Relaxed structures: Al0.5625Ga0.4375N/GaN on GaN(0001)

Each layer is strained to the substrate's lattice, and an alloy is one quasirandom cell.

A superlattice of the two layers (Al15Ga33N48), relaxed in r2SCAN:
96
Lattice="6.364 0 0 -3.182 5.5114 0 0 0 30.6422" pbc="T T T"
N 0.036 1.859 0.67
N 3.146 1.861 0.662
N 1.593 4.55 0.667
N -1.593 4.591 0.682
Al 1.594 0.916 1.241
Ga 4.77 0.918 1.249
Al -0.002 3.678 1.247
Al 3.184 3.675 1.255
N 1.628 0.899 3.13
N -0.001 3.715 3.143
N 4.738 0.901 3.197
N 3.184 3.674 3.16
Al 3.173 1.839 3.744
Al -1.591 4.599 3.736
Al 1.592 4.588 3.739
Ga 0.01 1.837 3.751
N 3.142 1.816 5.639
N -1.592 4.639 5.637
N 1.59 4.594 5.628
N 0.036 1.817 5.698
Al 1.597 0.918 6.279
Ga 4.765 0.921 6.281
Ga -0.004 3.681 6.272
Ga 3.184 3.673 6.261
N 1.594 0.957 8.186
N 4.771 0.959 8.249
N -0.003 3.638 8.222
N 3.185 3.635 8.212
Al 0.009 1.834 8.811
Al 3.174 1.836 8.812
Ga -1.593 4.6 8.823
Ga 1.593 4.589 8.822
N 0.039 1.857 10.713
N 3.142 1.86 10.709
N -1.594 4.594 10.785
N 1.593 4.55 10.771
Al 1.593 0.923 11.325
Ga 4.77 0.925 11.321
Al -0.001 3.671 11.328
Al 3.183 3.668 11.337
N 1.628 0.901 13.217
N 0 3.711 13.22
N 3.182 3.67 13.238
N 4.737 0.901 13.27
Ga 0.005 1.839 13.832
Al 3.176 1.84 13.826
Al -1.591 4.592 13.809
Al 1.591 4.585 13.817
N 3.179 1.837 15.718
N -1.591 4.592 15.707
N 1.591 4.589 15.713
N 0.002 1.837 15.775
Ga 1.598 0.912 16.376
Ga 4.765 0.912 16.37
Ga -0.001 3.683 16.374
Ga 3.183 3.674 16.364
N 1.594 0.915 18.334
N 4.77 0.916 18.331
N -0.001 3.677 18.333
N 3.183 3.674 18.327
Ga 0 1.836 18.96
Ga 3.182 1.837 18.967
Ga -1.592 4.591 18.969
Ga 1.592 4.592 18.967
N 0 1.837 20.923
N 3.182 1.837 20.927
N -1.591 4.592 20.929
N 1.592 4.592 20.928
Ga 1.591 0.919 21.56
Ga 4.774 0.918 21.561
Ga 0.001 3.673 21.561
Ga 3.182 3.673 21.564
N 1.591 0.919 23.521
N 4.774 0.918 23.521
N 0.001 3.673 23.522
N 3.182 3.674 23.524
Ga 0 1.837 24.156
Ga 3.183 1.836 24.156
Ga -1.59 4.593 24.154
Ga 1.591 4.593 24.156
N 0 1.837 26.118
N 3.183 1.836 26.118
N -1.59 4.593 26.114
N 1.591 4.594 26.117
Ga 0 3.675 26.75
Ga 3.184 3.675 26.747
Ga 1.591 0.917 26.75
Ga 4.774 0.918 26.755
N 1.591 0.916 28.71
N 4.774 0.918 28.719
N -0.001 3.676 28.71
N 3.184 3.676 28.706
Ga 0.003 1.839 29.349
Ga 3.18 1.841 29.345
Ga 1.593 4.589 29.346
Ga -1.592 4.592 29.351
